Relaxed structures: PtAgBi2

In PtAgBi2, a fraction x of the Pt atoms was replaced by Ni. Every composition used one cell of 12 atoms with 3 of these sites, and the atoms and the lattice relaxed.

PtAgBi2 (P-3m1), relaxed in AM05 (VASP):
{"group": "P-3m1", "cell": {"a": 4.434, "c": 5.613}, "sites": [["Ag", "1b", 0, 0, 0.5], ["Bi", "2d", "1/3", "2/3", 0.7825], ["Pt", "1a", 0, 0, 0]]}

PtAgBi2 (P-3m1), relaxed in mBEEF (VASP):
{"group": "P-3m1", "cell": {"a": 4.416, "c": 5.693}, "sites": [["Ag", "1b", 0, 0, 0.5], ["Bi", "2d", "1/3", "2/3", 0.7893], ["Pt", "1a", 0, 0, 0]]}

PtAgBi2 (P-3m1), relaxed in r2SCAN+rVV10 (our DFT code):
{"group": "P-3m1", "cell": {"a": 4.432, "c": 5.671}, "sites": [["Ag", "1b", 0, 0, 0.5], ["Bi", "2d", "1/3", "2/3", 0.7836], ["Pt", "1a", 0, 0, 0]]}

PtAgBi2 (P-3m1), relaxed in HSEsol (our DFT code):
{"group": "P-3m1", "cell": {"a": 4.398, "c": 5.652}, "sites": [["Ag", "1b", 0, 0, 0.5], ["Bi", "2d", "1/3", "2/3", 0.7863], ["Pt", "1a", 0, 0, 0]]}

NiPt2Ag3Bi6 (R-3), relaxed in PBEsol (our DFT code):
{"group": "R-3", "cell": {"a": 7.594, "c": 16.749}, "sites": [["Ag", "3b", 0, 0, 0.5], ["Ag", "6c", 0, 0, 0.1662], ["Bi", "18f", 0.0001, 0.6771, 0.0715], ["Ni", "3a", 0, 0, 0], ["Pt", "6c", 0, 0, 0.3334]]}

NiPt2Ag3Bi6 (R-3), relaxed in AM05 (VASP):
{"group": "R-3", "cell": {"a": 7.596, "c": 16.756}, "sites": [["Ag", "3b", 0, 0, 0.5], ["Ag", "6c", 0, 0, 0.1662], ["Bi", "18f", 0, 0.3232, 0.9289], ["Ni", "3a", 0, 0, 0], ["Pt", "6c", 0, 0, 0.3335]]}

NiPt2Ag3Bi6 (R-3), relaxed in mBEEF (VASP):
{"group": "R-3", "cell": {"a": 7.564, "c": 17.022}, "sites": [["Ag", "3b", 0, 0, 0.5], ["Ag", "6c", 0, 0, 0.1664], ["Bi", "18f", 0.0005, 0.3237, 0.9308], ["Ni", "3a", 0, 0, 0], ["Pt", "6c", 0, 0, 0.3337]]}

NiPt2Ag3Bi6 (R-3), relaxed in r2SCAN+rVV10 (our DFT code):
{"group": "R-3", "cell": {"a": 7.589, "c": 16.951}, "sites": [["Ag", "3b", 0, 0, 0.5], ["Ag", "6c", 0, 0, 0.1666], ["Bi", "18f", 0.0001, 0.3226, 0.9293], ["Ni", "3a", 0, 0, 0], ["Pt", "6c", 0, 0, 0.3336]]}

NiPt2Ag3Bi6 (R-3), relaxed in HSE06 (our DFT code):
{"group": "R-3", "cell": {"a": 7.591, "c": 17.223}, "sites": [["Ag", "3b", 0, 0, 0.5], ["Ag", "6c", 0, 0, 0.1673], ["Bi", "18f", 0.0004, 0.3224, 0.931], ["Ni", "3a", 0, 0, 0], ["Pt", "6c", 0, 0, 0.3339]]}

NiPt2Ag3Bi6 (R-3), relaxed in HSEsol (our DFT code):
{"group": "R-3", "cell": {"a": 7.519, "c": 16.922}, "sites": [["Ag", "3b", 0, 0, 0.5], ["Ag", "6c", 0, 0, 0.167], ["Bi", "18f", 0.0003, 0.3223, 0.93], ["Ni", "3a", 0, 0, 0], ["Pt", "6c", 0, 0, 0.3337]]}

Ni2PtAg3Bi6 (R-3), relaxed in PBEsol (our DFT code):
{"group": "R-3", "cell": {"a": 7.511, "c": 16.637}, "sites": [["Ag", "3b", 0, 0, 0.5], ["Ag", "6c", 0, 0, 0.168], ["Bi", "18f", 0.0004, 0.6567, 0.0704], ["Ni", "6c", 0, 0, 0.3332], ["Pt", "3a", 0, 0, 0]]}

Ni2PtAg3Bi6 (R-3), relaxed in r2SCAN+rVV10 (our DFT code):
{"group": "R-3", "cell": {"a": 7.504, "c": 16.853}, "sites": [["Ag", "3b", 0, 0, 0.5], ["Ag", "6c", 0, 0, 0.1676], ["Bi", "18f", 0.0004, 0.6563, 0.0696], ["Ni", "6c", 0, 0, 0.3331], ["Pt", "3a", 0, 0, 0]]}

Ni2PtAg3Bi6 (R-3), relaxed in HSEsol (our DFT code):
{"group": "R-3", "cell": {"a": 7.426, "c": 16.841}, "sites": [["Ag", "3b", 0, 0, 0.5], ["Ag", "6c", 0, 0, 0.1672], ["Bi", "18f", 0.0004, 0.6559, 0.069], ["Ni", "6c", 0, 0, 0.3331], ["Pt", "3a", 0, 0, 0]]}

NiAgBi2 (P-3m1), relaxed in HSE06 (our DFT code):
{"group": "P-3m1", "cell": {"a": 4.278, "c": 5.685}, "sites": [["Ag", "1b", 0, 0, 0.5], ["Bi", "2d", "1/3", "2/3", 0.2007], ["Ni", "1a", 0, 0, 0]]}

NiAgBi2 (P-3m1), relaxed in HSEsol (our DFT code):
{"group": "P-3m1", "cell": {"a": 4.235, "c": 5.579}, "sites": [["Ag", "1b", 0, 0, 0.5], ["Bi", "2d", "1/3", "2/3", 0.7966], ["Ni", "1a", 0, 0, 0]]}
